Relaxed point defects in AgAlSnS4 (I-4)

Each is one defect in a periodic cell, named by the atoms that it adds and removes. Nearby atoms may have rearranged, and its site needn't be the most stable one. Unless it was free, the lattice is the bulk crystal's, which may come from another functional.

One S vacancy (Ag8Al8S31Sn8, charge +2), relaxed in r2SCAN:
55
Lattice="-11.574 0 0 0 -11.574 0 -5.787 -5.787 10.1065" pbc="T T T"
Ag -5.78 -5.734 0.014
Ag -5.817 -0.065 0.024
Ag -11.579 -5.911 0.137
Sn -8.713 -2.85 0.067
S -1.352 -9.861 1.293
S -4.329 -7.371 1.315
S -7.231 -10.007 1.39
S -9.877 -7.281 1.443
S -7.244 -4.218 1.424
S -1.456 -4.23 1.414
S -4.296 -1.567 1.39
S -10.141 -1.503 1.483
Al -11.888 -8.03 1.948
Al -5.76 -8.668 2.482
Al -11.591 -2.887 2.531
Al -5.76 -2.88 2.503
S -7.129 -12.998 3.562
S -12.891 -12.925 3.627
S -4.46 -10.155 3.578
S -7.029 -7.128 3.553
S -10.243 -4.333 3.612
S -12.938 -7.212 3.7
S -4.384 -4.232 3.694
Ag -8.521 -3.004 4.949
Sn -5.81 -11.584 4.986
Sn -11.526 -5.775 5.035
Sn -5.697 -5.744 5.034
Ag -2.931 -8.793 5.052
Ag -14.389 -14.352 5.163
Ag -8.233 -8.342 5.332
Sn -12.169 -12.434 5.856
S -7.251 -10.293 6.426
S -10.142 -7.187 6.424
S -4.297 -7.139 6.422
S -9.983 -13.084 6.472
S -4.396 -12.859 6.489
S -13.067 -10.306 6.509
S -12.982 -4.477 6.474
S -7.195 -4.502 6.476
Al -8.67 -5.853 7.536
Al -8.716 -11.558 7.589
Al -14.448 -5.826 7.569
Al -14.67 -11.42 7.657
S -10.046 -16.017 8.64
S -15.794 -15.916 8.632
S -13.195 -12.89 8.624
S -10.049 -10.097 8.64
S -7.357 -13.004 8.682
S -13.147 -7.286 8.693
S -7.332 -7.272 8.672
S -15.961 -10.029 8.811
Sn -14.417 -14.53 10.014
Sn -8.756 -14.512 9.964
Sn -8.681 -8.705 10.075
Ag -5.772 -5.826 10.065

One S vacancy (Ag8Al8S31Sn8, charge -2), loosely relaxed in r2SCAN:
55
Lattice="-11.574 0 0 0 -11.574 0 -5.787 -5.787 10.1065" pbc="T T T"
Ag -5.701 -5.88 0.041
Sn -2.859 -2.918 0.058
Ag -11.593 -5.906 0.167
Ag -11.645 -11.483 0.255
S -7.145 -10.026 1.287
S -7.236 -4.216 1.33
S -4.414 -1.537 1.32
S -4.214 -7.406 1.389
S -9.898 -7.258 1.549
S -1.416 -4.21 1.497
S -10.153 -1.615 1.458
S -1.226 -9.852 1.787
Al -11.826 -8.021 2.335
Al -5.708 -8.658 2.416
Al -5.84 -2.864 2.462
Al -11.587 -2.881 2.701
S -7.088 -7.201 3.463
S -4.493 -4.299 3.561
S -7.123 -13.02 3.652
S -12.768 -12.926 3.75
S -4.458 -10.076 3.669
S -10.244 -4.319 3.803
S -12.868 -6.916 3.901
Ag -2.927 -14.325 4.866
Sn -11.201 -11.204 4.871
Sn -5.794 -5.784 4.949
Sn -5.74 -11.592 5.03
Ag -8.184 -8.683 5.076
Ag -14.327 -8.648 5.084
Ag -8.728 -14.326 5.184
Sn -11.426 -5.586 5.548
S -10.051 -7.558 6.214
S -4.479 -7.176 6.411
S -7.333 -4.626 6.366
S -13.426 -4.432 6.41
S -4.338 -12.917 6.46
S -7.211 -10.376 6.501
S -13.003 -10.274 6.468
S -10.201 -12.855 6.581
Al -8.778 -6.1 7.369
Al -14.449 -11.549 7.531
Al -14.707 -5.791 7.582
Al -8.639 -11.736 7.684
S -10.398 -4.651 7.807
S -13.168 -13.006 8.708
S -15.861 -10.209 8.731
S -9.912 -10.167 8.75
S -13.328 -7.195 8.679
S -15.968 -15.893 8.776
S -7.317 -13.098 8.841
S -7.392 -7.128 8.833
Ag -11.479 -5.769 9.812
Sn -8.758 -14.895 10.015
Sn -14.479 -14.49 10.068
Sn -14.557 -8.712 10.09

One S vacancy (Ag8Al8S31Sn8, charge +1, atomic moments summing to 0.7 μB), relaxed in r2SCAN:
55
Lattice="-11.574 0 0 0 -11.574 0 -5.787 -5.787 10.1065" pbc="T T T"
Ag -5.76 -5.714 0.002
Sn -8.714 -2.857 0.045
Ag -11.541 -5.935 0.181
S -1.395 -9.865 1.289
S -4.334 -7.378 1.302
S -7.237 -10.035 1.422
S -7.244 -4.208 1.412
S -1.442 -4.237 1.397
S -4.318 -1.566 1.369
S -10.118 -1.51 1.466
S -9.922 -7.319 1.567
Al -11.953 -8.042 1.99
Al -5.75 -8.688 2.478
Al -5.771 -2.877 2.491
Al -11.623 -2.843 2.52
S -12.882 -12.855 3.494
S -7.105 -12.996 3.58
S -4.435 -10.147 3.585
S -7.027 -7.155 3.553
S -10.281 -4.315 3.611
S -4.409 -4.278 3.634
S -13.005 -7.201 3.728
Ag -8.547 -3.006 4.945
Ag -14.419 -14.363 4.994
Sn -5.768 -11.588 5
Sn -11.56 -5.763 5.035
Sn -5.704 -5.755 5.027
Ag -14.477 -8.855 5.131
Ag -8.231 -8.36 5.351
Sn -12.232 -12.603 5.886
S -9.865 -12.942 6.354
S -10.148 -7.18 6.407
S -4.307 -7.134 6.426
S -13.029 -4.465 6.448
S -4.357 -12.872 6.481
S -7.147 -10.248 6.462
S -7.201 -4.506 6.459
S -13.02 -10.333 6.551
Al -8.68 -5.847 7.524
Al -8.651 -11.534 7.56
Al -14.468 -5.807 7.574
Al -14.625 -11.427 7.661
S -10.057 -15.991 8.603
S -10.008 -10.098 8.635
S -15.8 -15.905 8.669
S -7.315 -12.981 8.707
S -13.159 -7.272 8.678
S -7.346 -7.249 8.682
S -13.242 -12.902 8.764
S -15.957 -10.062 8.824
Sn -8.755 -14.492 9.929
Sn -14.451 -14.52 10.098
Sn -8.676 -8.706 10.084
Ag -17.345 -5.826 10.086
Ag -11.608 -5.834 10.103

One Ag vacancy (Ag7Al8S32Sn8, charge -1), relaxed in r2SCAN:
55
Lattice="-11.574 0 0 0 -11.574 0 -5.787 -5.787 10.1065" pbc="T T T"
Sn -2.858 -8.716 0.022
Ag -11.573 -5.792 0.02
Ag -5.785 -5.789 0.006
Sn -8.718 -2.867 0.028
S -1.362 -10.049 1.307
S -10.214 -1.534 1.312
S -7.224 -9.993 1.402
S -10.1 -7.353 1.41
S -4.332 -7.363 1.403
S -7.247 -4.223 1.407
S -1.476 -4.227 1.406
S -4.356 -1.592 1.402
Al -11.598 -8.69 2.463
Al -5.784 -8.673 2.52
Al -11.563 -2.886 2.466
Al -5.8 -2.906 2.523
S -12.896 -13.037 3.626
S -7.116 -13.019 3.641
S -10.262 -10.102 3.635
S -4.462 -10.123 3.645
S -12.892 -7.229 3.617
S -10.266 -4.338 3.63
S -7.102 -7.233 3.656
S -4.477 -4.337 3.664
Sn -11.577 -11.577 5.015
Sn -11.579 -5.79 5.047
Sn -5.786 -11.577 5.051
Ag -14.456 -8.671 5.051
Ag -8.691 -8.678 5.068
Sn -5.787 -5.793 5.083
Ag -14.453 -2.901 5.068
Ag -8.685 -2.909 5.052
S -10.13 -12.893 6.437
S -13.021 -10.263 6.44
S -4.339 -12.903 6.459
S -7.236 -10.252 6.458
S -10.139 -7.109 6.47
S -4.321 -7.111 6.469
S -13.022 -4.477 6.472
S -7.258 -4.479 6.468
Al -14.46 -11.58 7.582
Al -8.696 -11.57 7.578
Al -14.48 -5.771 7.633
Al -8.682 -5.812 7.631
S -10.013 -15.887 8.685
S -13.144 -13.024 8.704
S -7.378 -13.005 8.701
S -15.777 -10.138 8.698
S -10.011 -10.119 8.693
S -13.142 -7.255 8.698
S -15.828 -15.988 8.778
S -7.326 -7.148 8.793
Sn -14.497 -14.505 10.076
Sn -8.656 -8.649 10.074
Ag -11.569 -5.789 10.101

One Al vacancy (Ag8Al7S32Sn8, charge -3), relaxed in r2SCAN:
55
Lattice="-11.574 0 0 0 -11.574 0 -5.787 -5.787 10.1065" pbc="T T T"
Ag -0.099 -11.42 0.101
Sn -2.841 -8.806 0.076
Sn -8.732 -8.557 0.064
Ag -11.465 -5.934 0.11
S -1.405 -4.212 1.35
S -10.167 -1.57 1.346
S -7.196 -9.982 1.351
S -4.374 -7.378 1.365
S -7.226 -4.213 1.396
S -4.347 -1.575 1.394
S -1.55 -10.034 1.522
S -10.035 -7.355 1.521
Al -5.794 -8.676 2.514
Al -11.576 -2.886 2.537
Al -5.787 -2.892 2.526
S -10.267 -10.181 3.525
S -12.933 -7.104 3.52
S -7.107 -13.019 3.647
S -12.882 -13.051 3.687
S -4.471 -10.072 3.711
S -7.113 -7.263 3.694
S -10.271 -4.292 3.693
S -4.467 -4.327 3.658
Sn -11.451 -11.515 4.968
Ag -8.833 -8.804 4.979
Ag -14.288 -8.567 4.97
Sn -11.696 -5.832 4.972
Ag -8.717 -14.418 5.112
Sn -5.8 -11.545 5.063
Sn -5.77 -5.816 5.063
Ag -14.415 -2.94 5.112
S -4.334 -12.883 6.441
S -13.006 -10.265 6.405
S -10.134 -7.087 6.392
S -7.231 -4.472 6.442
S -10.175 -12.91 6.537
S -7.274 -10.268 6.48
S -4.3 -7.102 6.475
S -12.973 -4.448 6.553
Al -14.416 -11.57 7.542
Al -8.736 -5.777 7.537
Al -8.688 -11.625 7.619
Al -14.47 -5.736 7.614
S -10.023 -15.857 8.604
S -13.122 -13.058 8.611
S -15.777 -15.899 8.744
S -15.778 -10.163 8.679
S -9.995 -10.123 8.71
S -13.155 -7.223 8.717
S -7.375 -7.186 8.675
S -7.376 -13.024 8.764
Ag -11.515 -17.314 10.066
Ag -11.615 -11.62 10.073
Sn -14.492 -8.694 10.091
Sn -8.651 -8.663 10.088

One Sn vacancy (Ag8Al8S32Sn7, charge -4), relaxed in r2SCAN:
55
Lattice="-11.574 0 0 0 -11.574 0 -5.787 -5.787 10.1065" pbc="T T T"
Sn -8.712 -8.639 0.036
Sn -2.86 -2.941 0.029
Ag -5.788 -0.01 0.015
Ag -11.571 -11.578 0.169
S -7.219 -4.249 1.345
S -7.196 -9.973 1.391
S -1.454 -9.923 1.431
S -10.143 -7.29 1.408
S -4.356 -7.339 1.361
S -1.426 -4.297 1.391
S -10.11 -1.658 1.423
S -4.38 -1.615 1.386
Al -5.761 -8.666 2.528
Al -5.823 -2.916 2.518
Al -11.44 -8.738 2.628
Al -11.714 -2.839 2.61
S -12.894 -12.894 3.487
S -10.271 -10.256 3.526
S -7.133 -13.061 3.65
S -4.455 -10.09 3.673
S -12.863 -7.261 3.678
S -7.101 -7.273 3.688
S -10.29 -4.305 3.671
S -4.48 -4.288 3.697
Ag -14.275 -14.308 4.893
Ag -8.868 -8.838 4.904
Sn -5.796 -11.586 5.037
Sn -11.575 -5.781 5.062
Sn -5.79 -5.785 5.06
Ag -8.876 -14.286 5.24
Ag -14.276 -8.859 5.23
S -4.319 -12.879 6.424
S -7.282 -10.297 6.417
S -10.092 -7.112 6.449
S -4.281 -7.106 6.403
S -7.3 -4.461 6.4
S -13.057 -4.453 6.451
S -10.301 -12.875 6.585
S -12.88 -10.322 6.561
Al -8.777 -11.699 7.472
Al -14.413 -11.461 7.475
Al -14.481 -5.767 7.588
Al -8.675 -5.798 7.59
S -9.982 -15.941 8.728
S -13.223 -13.032 8.684
S -7.315 -12.985 8.685
S -15.859 -10.135 8.666
S -9.943 -10.089 8.661
S -13.174 -7.208 8.715
S -15.812 -15.94 8.752
S -7.342 -7.199 8.755
Ag -11.558 -11.579 9.959
Sn -8.631 -14.432 10.073
Ag -17.347 -11.582 10.089
Sn -14.514 -8.724 10.061

One Sn vacancy (Ag8Al8S32Sn7, charge -3, atomic moments summing to 0.7 μB), relaxed in r2SCAN:
55
Lattice="-11.574 0 0 0 -11.574 0 -5.787 -5.787 10.1065" pbc="T T T"
Sn -8.707 -8.653 0.03
Ag -11.562 -5.796 0.01
Sn -2.87 -2.923 0.013
Ag -5.788 -0.014 0.012
Ag -11.575 -11.574 0.135
S -7.208 -9.987 1.398
S -1.469 -9.943 1.418
S -10.139 -7.319 1.425
S -4.361 -7.338 1.378
S -7.212 -4.245 1.363
S -1.411 -4.24 1.402
S -10.095 -1.619 1.416
S -4.36 -1.599 1.402
Al -5.776 -8.669 2.53
Al -5.807 -2.911 2.526
Al -11.478 -8.754 2.61
Al -11.665 -2.809 2.601
S -12.911 -12.865 3.494
S -10.271 -10.29 3.507
S -7.124 -13.059 3.655
S -4.464 -10.096 3.668
S -12.865 -7.276 3.68
S -7.116 -7.272 3.693
S -10.287 -4.277 3.686
S -4.466 -4.299 3.698
Ag -14.267 -14.328 4.9
Ag -8.88 -8.845 4.895
Sn -5.796 -11.583 5.045
Sn -11.573 -5.783 5.053
Sn -5.792 -5.79 5.064
Ag -8.85 -14.259 5.246
Ag -14.306 -8.876 5.22
S -4.317 -12.893 6.423
S -7.284 -10.285 6.418
S -10.092 -7.112 6.437
S -4.292 -7.122 6.412
S -13.051 -4.459 6.449
S -7.286 -4.45 6.409
S -12.886 -10.372 6.51
S -10.306 -12.835 6.564
Al -8.773 -11.669 7.488
Al -14.418 -11.5 7.489
Al -14.48 -5.779 7.582
Al -8.677 -5.788 7.579
S -15.804 -15.939 8.738
S -9.991 -15.93 8.713
S -13.204 -13.041 8.689
S -7.337 -12.975 8.7
S -15.833 -10.15 8.682
S -9.963 -10.084 8.667
S -13.165 -7.225 8.704
S -7.348 -7.198 8.736
Ag -11.558 -11.582 9.982
Sn -8.655 -14.432 10.08
Sn -14.498 -8.722 10.078

One interstitial S atom (Ag8Al8S33Sn8, charge -2), loosely relaxed in r2SCAN:
57
Lattice="-11.574 0 0 0 -11.574 0 -5.787 -5.787 10.1065" pbc="T T T"
Sn -8.621 -8.629 0.094
Sn -2.803 -8.852 0.159
Ag -5.728 -5.94 0.202
S -7.201 -3.845 1.126
S -1.403 -4.154 1.32
S -10.179 -1.416 1.314
S -4.25 -1.443 1.288
S -10.198 -7.366 1.409
S -1.302 -10.18 1.489
S -7.231 -9.989 1.498
S -4.212 -7.565 1.546
Al -11.543 -2.821 2.429
Al -5.761 -2.707 2.417
S -6.988 -6.515 2.477
Al -11.544 -8.732 2.577
Al -5.945 -8.566 2.807
S -10.205 -4.302 3.489
S -4.495 -4.16 3.542
S -12.864 -13.013 3.628
S -7.109 -12.943 3.636
S -4.43 -10.308 3.567
S -10.209 -10.182 3.703
S -12.875 -7.268 3.661
Sn -5.951 -5.875 4.649
Sn -11.567 -5.691 4.94
Ag -2.962 -14.428 5
S -6.479 -8.231 5.022
Ag -8.687 -2.858 4.988
Sn -11.563 -11.619 5.104
Sn -5.76 -11.577 5.113
Ag -3.05 -8.755 5.05
Ag -8.877 -8.679 5.121
S -4.062 -6.703 6.171
S -7.225 -4.504 6.262
S -13.016 -10.235 6.444
S -10.209 -7.017 6.439
S -12.811 -4.182 6.363
S -10.213 -13.055 6.512
S -4.31 -12.898 6.541
S -7.335 -10.544 6.627
Al -14.337 -5.475 7.418
Al -8.632 -5.763 7.461
Al -14.461 -11.521 7.615
Al -8.736 -11.838 7.723
S -13.093 -6.983 8.543
S -15.786 -9.991 8.618
S -7.345 -7.272 8.551
S -9.891 -15.926 8.69
S -15.71 -15.763 8.669
S -7.319 -13.186 8.815
S -13.134 -12.951 8.753
S -10.023 -10.293 8.793
Ag -5.783 -5.737 9.845
Sn -14.487 -8.381 9.914
Ag -17.316 -11.532 10.033
Sn -8.69 -8.676 10.009
Ag -11.585 -17.223 10.1

One interstitial S atom (Ag8Al8S33Sn8, charge -1, atomic moments summing to 0.7 μB), loosely relaxed in r2SCAN:
57
Lattice="-11.574 0 0 0 -11.574 0 -5.787 -5.787 10.1065" pbc="T T T"
Sn -2.787 -8.799 0.059
Sn -8.632 -8.645 0.059
Ag -5.767 -5.797 0.294
S -7.21 -3.878 1.233
S -1.406 -4.18 1.327
S -10.153 -1.458 1.33
S -4.244 -1.447 1.291
S -1.351 -10.137 1.446
S -10.173 -7.373 1.413
S -7.216 -9.985 1.462
S -4.208 -7.503 1.45
Al -11.541 -2.852 2.439
S -6.943 -6.516 2.546
Al -5.721 -2.703 2.454
Al -11.555 -8.733 2.551
Al -5.857 -8.599 2.691
S -10.206 -4.319 3.523
S -12.875 -13.02 3.601
S -7.082 -12.929 3.639
S -10.231 -10.227 3.635
S -4.404 -10.236 3.575
S -4.44 -4.17 3.559
S -12.873 -7.271 3.657
Sn -5.864 -5.809 4.747
S -6.75 -8.127 4.794
Ag -8.678 -14.42 4.977
Ag -2.918 -14.405 5.018
Sn -11.57 -5.712 4.962
Sn -11.574 -11.63 5.075
Sn -5.738 -11.548 5.098
Ag -2.997 -8.747 5.069
Ag -9.082 -8.808 5.257
S -4.156 -6.829 6.254
S -7.224 -4.482 6.282
S -12.995 -10.243 6.449
S -12.872 -4.252 6.385
S -10.176 -13.01 6.489
S -4.302 -12.887 6.519
S -10.239 -7.02 6.503
S -7.277 -10.436 6.598
Al -14.373 -5.558 7.446
Al -8.628 -5.768 7.473
Al -14.44 -11.538 7.61
Al -8.703 -11.76 7.671
S -15.78 -10.035 8.635
S -7.326 -7.265 8.56
S -13.102 -7.052 8.569
S -9.902 -15.916 8.661
S -15.729 -15.797 8.659
S -7.286 -13.14 8.731
S -13.113 -12.937 8.783
S -10.008 -10.254 8.766
Sn -14.491 -8.45 9.936
Ag -5.778 -5.751 9.911
Sn -8.665 -8.671 10.017
Ag -11.573 -17.241 10.079
Ag -17.317 -11.556 10.056

One interstitial Ag atom (Ag9Al8S32Sn8, charge +1), relaxed in r2SCAN:
57
Lattice="-11.574 0 0 0 -11.574 0 -5.787 -5.787 10.1065" pbc="T T T"
Ag -11.569 -11.57 0.03
Ag -5.791 -11.584 0.038
Sn -8.683 -8.685 0
S -4.425 -7.401 1.264
S -1.368 -4.181 1.267
S -7.252 -10.016 1.418
S -1.47 -9.994 1.411
S -10.112 -7.35 1.433
S -7.252 -4.231 1.43
S -10.115 -1.566 1.415
S -4.318 -1.589 1.412
Al -11.554 -8.704 2.506
Al -5.811 -8.698 2.539
Ag -2.903 -5.786 2.538
Al -11.561 -2.875 2.539
Al -5.815 -2.874 2.504
S -12.915 -13.001 3.604
S -7.129 -12.998 3.618
S -10.238 -10.143 3.63
S -4.453 -10.14 3.61
S -7.1 -7.203 3.626
S -10.266 -4.359 3.633
S -12.856 -7.32 3.777
S -4.51 -4.247 3.786
Sn -11.572 -11.581 5.037
Sn -5.791 -11.574 5.034
Ag -8.667 -8.685 5.031
Ag -8.682 -2.892 5.034
Ag -14.382 -14.378 5.142
Ag -2.973 -8.772 5.14
Sn -11.539 -5.766 5.119
Sn -5.823 -5.811 5.122
S -10.135 -12.916 6.443
S -7.229 -10.241 6.442
S -4.369 -12.894 6.473
S -12.999 -10.267 6.474
S -10.108 -7.14 6.47
S -4.338 -7.119 6.491
S -13.02 -4.459 6.493
S -7.251 -4.436 6.477
Al -8.686 -11.575 7.536
Al -14.475 -11.576 7.574
Al -14.47 -5.787 7.616
Al -8.686 -5.785 7.577
S -10.018 -10.123 8.649
S -15.809 -15.906 8.702
S -10.037 -15.929 8.675
S -13.156 -13.038 8.676
S -7.351 -13.012 8.663
S -15.789 -10.099 8.665
S -13.13 -7.237 8.708
S -7.334 -7.214 8.68
Sn -8.656 -14.504 10.026
Ag -17.27 -11.645 10.037
Ag -11.653 -11.502 10.035
Sn -8.707 -8.651 10.026
Sn -14.468 -8.681 10.104

One interstitial Al atom (Ag8Al9S32Sn8, charge +3), loosely relaxed in r2SCAN:
57
Lattice="-11.574 0 0 0 -11.574 0 -5.787 -5.787 10.1065" pbc="T T T"
Ag -5.865 -11.555 0.037
Ag -11.508 -11.525 0.037
Sn -2.796 -8.683 0.04
Sn -8.723 -8.648 0.101
Ag -11.535 -5.675 0.089
Sn -2.808 -2.682 0.184
Al -5.195 -5.322 1.091
S -4.482 -7.455 1.432
S -7.134 -4.089 1.367
S -9.99 -1.515 1.406
S -7.333 -10.077 1.465
S -1.463 -10.018 1.496
S -10.16 -7.294 1.466
S -1.382 -4.108 1.488
S -4.306 -1.342 1.518
Al -11.585 -8.635 2.57
Al -11.443 -2.818 2.555
Al -5.79 -2.655 2.581
Al -5.967 -8.762 2.652
S -4.523 -4.457 3.264
S -12.794 -12.888 3.584
S -12.937 -7.187 3.643
S -7.248 -7.187 3.616
S -10.199 -10.048 3.662
S -10.159 -4.299 3.666
S -7.134 -12.932 3.782
S -4.547 -10.05 3.812
Sn -11.53 -5.777 4.986
Sn -5.827 -5.816 4.985
Ag -8.668 -14.456 5.132
Sn -11.548 -11.439 5.057
Ag -14.389 -8.669 5.131
Sn -5.839 -11.496 5.247
Ag -8.712 -8.637 5.169
Ag -14.196 -14.013 5.264
S -13.113 -4.441 6.3
S -4.342 -7.056 6.4
S -10.089 -12.79 6.484
S -10.165 -7.055 6.522
S -7.154 -4.422 6.451
S -4.368 -12.907 6.589
S -12.987 -10.225 6.553
S -7.331 -10.175 6.658
Al -8.639 -5.751 7.538
Al -14.528 -5.707 7.572
Ag -11.761 -14.368 7.687
Al -14.45 -11.553 7.653
Al -8.717 -11.546 7.789
S -13.129 -7.153 8.604
S -15.802 -15.799 8.69
S -15.835 -10.07 8.651
S -7.335 -7.186 8.716
S -9.954 -15.913 8.776
S -7.316 -12.97 8.797
S -13.125 -12.765 9.077
S -10.054 -10.253 9.254
Sn -14.482 -8.606 9.961

One interstitial Sn atom (Ag8Al8S32Sn9, charge +4), relaxed in r2SCAN:
57
Lattice="-11.574 0 0 0 -11.574 0 -5.787 -5.787 10.1065" pbc="T T T"
Ag -11.579 -11.548 0.032
Sn -8.678 -8.663 -0.001
Ag -5.777 -0.03 0.05
S -1.445 -4.26 1.242
S -4.358 -7.328 1.253
S -7.185 -9.967 1.386
S -1.515 -9.997 1.421
S -10.186 -1.618 1.377
S -4.264 -1.584 1.42
S -10.096 -7.324 1.463
S -7.262 -4.255 1.456
Al -11.546 -8.722 2.42
Al -5.816 -2.854 2.416
Sn -2.901 -5.791 2.523
Al -5.836 -8.706 2.63
Al -11.543 -2.874 2.616
S -12.941 -12.999 3.574
S -4.435 -10.155 3.587
S -7.103 -7.154 3.626
S -10.263 -4.41 3.619
S -7.075 -13.077 3.661
S -10.291 -10.072 3.669
S -12.931 -7.245 3.789
S -4.432 -4.326 3.797
Sn -11.596 -11.584 5.036
Sn -5.774 -11.581 5.045
Ag -8.65 -8.673 5.03
Ag -8.709 -2.91 5.034
Ag -14.381 -14.3 5.161
Ag -2.987 -8.853 5.154
Sn -5.855 -5.931 5.261
Sn -11.501 -5.645 5.25
S -10.152 -12.938 6.418
S -7.219 -10.225 6.421
S -4.382 -12.912 6.497
S -12.992 -10.257 6.484
S -10.122 -7.151 6.482
S -4.274 -7.169 6.533
S -13.069 -4.402 6.531
S -7.234 -4.421 6.488
Al -8.696 -11.572 7.46
Al -14.473 -11.578 7.572
Al -8.685 -5.783 7.575
Al -14.464 -5.782 7.691
S -7.311 -12.942 8.636
S -10.083 -10.166 8.594
S -15.797 -10.085 8.644
S -15.822 -15.891 8.726
S -10.045 -15.914 8.667
S -13.139 -13.043 8.665
S -13.11 -7.246 8.734
S -7.323 -7.229 8.667
Sn -8.536 -14.54 9.897
Sn -8.831 -8.616 9.887
Ag -17.174 -11.645 10.015
Ag -11.721 -11.492 10.022
Sn -14.467 -8.7 10.102

One interstitial Sn atom (Ag8Al8S32Sn9, charge +3, atomic moments summing to 0.7 μB), relaxed in r2SCAN:
57
Lattice="-11.574 0 0 0 -11.574 0 -5.787 -5.787 10.1065" pbc="T T T"
Ag -11.555 -11.559 0.013
Ag -5.791 -11.58 0.038
S -4.535 -7.545 1.191
S -1.276 -4.061 1.168
S -7.302 -10.078 1.427
S -1.503 -10.041 1.431
S -7.25 -4.213 1.446
S -4.278 -1.55 1.434
S -10.074 -1.514 1.406
S -10.102 -7.378 1.463
Sn -2.909 -5.794 2.322
Al -11.558 -8.749 2.467
Al -5.809 -2.836 2.464
Al -5.903 -8.798 2.616
Al -11.487 -2.789 2.585
S -12.905 -12.983 3.619
S -4.473 -10.176 3.64
S -7.128 -7.197 3.615
S -10.245 -4.371 3.593
S -7.1 -13.034 3.667
S -10.265 -10.118 3.674
S -12.896 -7.289 3.772
S -4.476 -4.285 3.792
Ag -8.729 -14.453 5.034
Ag -14.404 -14.326 5.136
Sn -11.577 -11.574 5.082
Sn -5.792 -11.6 5.1
Ag -2.972 -8.83 5.14
Ag -8.63 -8.718 5.053
Sn -5.856 -5.891 5.178
Sn -11.511 -5.684 5.154
S -10.125 -7.151 6.434
S -7.249 -4.418 6.448
S -10.142 -12.924 6.479
S -4.37 -12.92 6.528
S -12.996 -10.251 6.505
S -7.221 -10.243 6.494
S -4.301 -7.145 6.484
S -13.045 -4.422 6.477
Al -8.692 -5.785 7.521
Al -14.467 -11.578 7.597
Al -8.703 -11.569 7.558
Al -14.462 -5.781 7.626
S -10.061 -15.949 8.625
S -7.314 -7.183 8.627
S -15.821 -15.896 8.676
S -13.145 -13.05 8.691
S -15.781 -10.067 8.653
S -10.052 -10.127 8.686
S -13.102 -7.232 8.687
S -7.368 -12.932 8.789
Sn -8.756 -8.554 9.938
Sn -8.616 -14.603 9.954
Sn -14.474 -14.492 10.099
Ag -17.123 -11.626 10.062
Ag -11.702 -11.502 10.062
Sn -14.447 -8.658 10.091

One interstitial Sn atom (Ag8Al8S32Sn9, charge +1, atomic moments summing to 0.7 μB), relaxed in r2SCAN:
57
Lattice="-11.574 0 0 0 -11.574 0 -5.787 -5.787 10.1065" pbc="T T T"
Ag -5.827 -11.564 0.022
Sn -8.732 -8.733 0.025
Sn -8.648 -2.818 0.01
Ag -11.414 -5.802 0.054
S -4.729 -7.773 1.107
S -1.082 -3.853 1.219
S -1.519 -10.194 1.378
S -7.199 -4.178 1.42
S -4.271 -1.514 1.418
S -9.911 -1.34 1.448
S -7.435 -10.19 1.468
S -10.183 -7.437 1.476
Sn -2.967 -5.803 1.81
Al -11.723 -8.768 2.458
Al -5.737 -2.853 2.491
Al -5.984 -8.907 2.612
Al -11.315 -2.655 2.621
S -13.156 -7.323 3.472
S -7.145 -7.256 3.62
S -10.093 -4.235 3.572
S -7.051 -13.052 3.684
S -12.839 -12.972 3.693
S -4.507 -10.194 3.683
S -10.355 -10.049 3.716
S -4.433 -4.327 3.718
Sn -11.547 -5.74 5.016
Ag -14.361 -14.427 5.148
Ag -8.72 -14.376 5.093
Sn -5.773 -11.636 5.143
Ag -2.954 -8.758 5.09
Ag -8.653 -8.701 5.124
Sn -5.819 -5.865 5.087
Sn -11.591 -11.522 5.155
S -7.241 -4.447 6.407
S -4.329 -12.938 6.546
S -7.219 -10.281 6.52
S -10.135 -7.21 6.5
S -4.299 -7.104 6.465
S -10.149 -12.879 6.554
S -13.043 -10.216 6.554
S -12.983 -4.385 6.566
Al -8.674 -5.851 7.454
Al -14.491 -11.562 7.648
Al -8.687 -11.568 7.638
Al -14.447 -5.722 7.582
S -10.057 -16.022 8.555
S -7.243 -7.164 8.591
S -15.845 -15.875 8.651
S -15.791 -10.06 8.722
S -13.123 -7.219 8.653
S -13.189 -13.032 8.758
S -9.958 -10.085 8.777
S -7.438 -12.961 8.936
Sn -8.716 -14.724 10.006
Sn -8.606 -8.498 10.011
Ag -11.643 -11.491 10.059
Ag -17.273 -5.813 10.092

S in place of one Ag atom (Ag7Al8S33Sn8, charge +1), loosely relaxed in r2SCAN:
56
Lattice="-11.574 0 0 0 -11.574 0 -5.787 -5.787 10.1065" pbc="T T T"
Ag -5.69 -5.823 0.031
S -11.173 -10.879 0.097
Sn -8.546 -8.485 0.097
Sn -8.709 -2.993 0.083
Ag -5.771 -0.049 0.067
S -1.112 -9.825 1.054
S -7.239 -10.008 1.407
S -4.239 -7.456 1.39
S -10.049 -7.179 1.441
S -7.195 -4.306 1.433
S -1.538 -4.295 1.428
S -4.347 -1.619 1.431
S -10.112 -1.723 1.523
Al -5.735 -8.74 2.533
Al -11.658 -2.973 2.54
Al -5.788 -2.939 2.548
Al -11.408 -8.561 2.585
S -12.948 -12.998 3.588
S -4.41 -10.184 3.628
S -10.212 -10.143 3.607
S -12.931 -7.293 3.624
S -7.07 -7.278 3.611
S -7.116 -13.052 3.651
S -10.367 -4.385 3.746
S -4.458 -4.381 3.678
Ag -2.888 -14.452 5.04
Sn -11.603 -11.574 4.996
Sn -5.782 -11.604 5.041
Ag -8.693 -2.938 5.046
Ag -8.696 -8.653 5.054
Ag -2.97 -8.667 5.106
Sn -11.676 -5.844 5.127
Sn -5.822 -5.805 5.057
S -10.13 -12.881 6.389
S -13.006 -10.222 6.43
S -7.2 -10.213 6.42
S -4.316 -12.897 6.468
S -10.235 -7.216 6.493
S -4.448 -7.148 6.538
S -13.151 -4.497 6.531
S -7.312 -4.545 6.467
Al -8.705 -11.514 7.481
Al -14.441 -11.546 7.551
Al -14.565 -5.857 7.616
Al -8.722 -5.931 7.579
S -10.095 -15.997 8.61
S -7.361 -12.978 8.574
S -15.862 -15.633 8.709
S -13.058 -12.985 8.653
S -15.787 -10.154 8.691
S -10.047 -10.147 8.661
S -7.392 -7.269 8.755
S -13.257 -7.195 8.824
Sn -8.776 -14.438 9.83
Ag -5.849 -11.55 10.089
Sn -8.712 -8.72 10.086
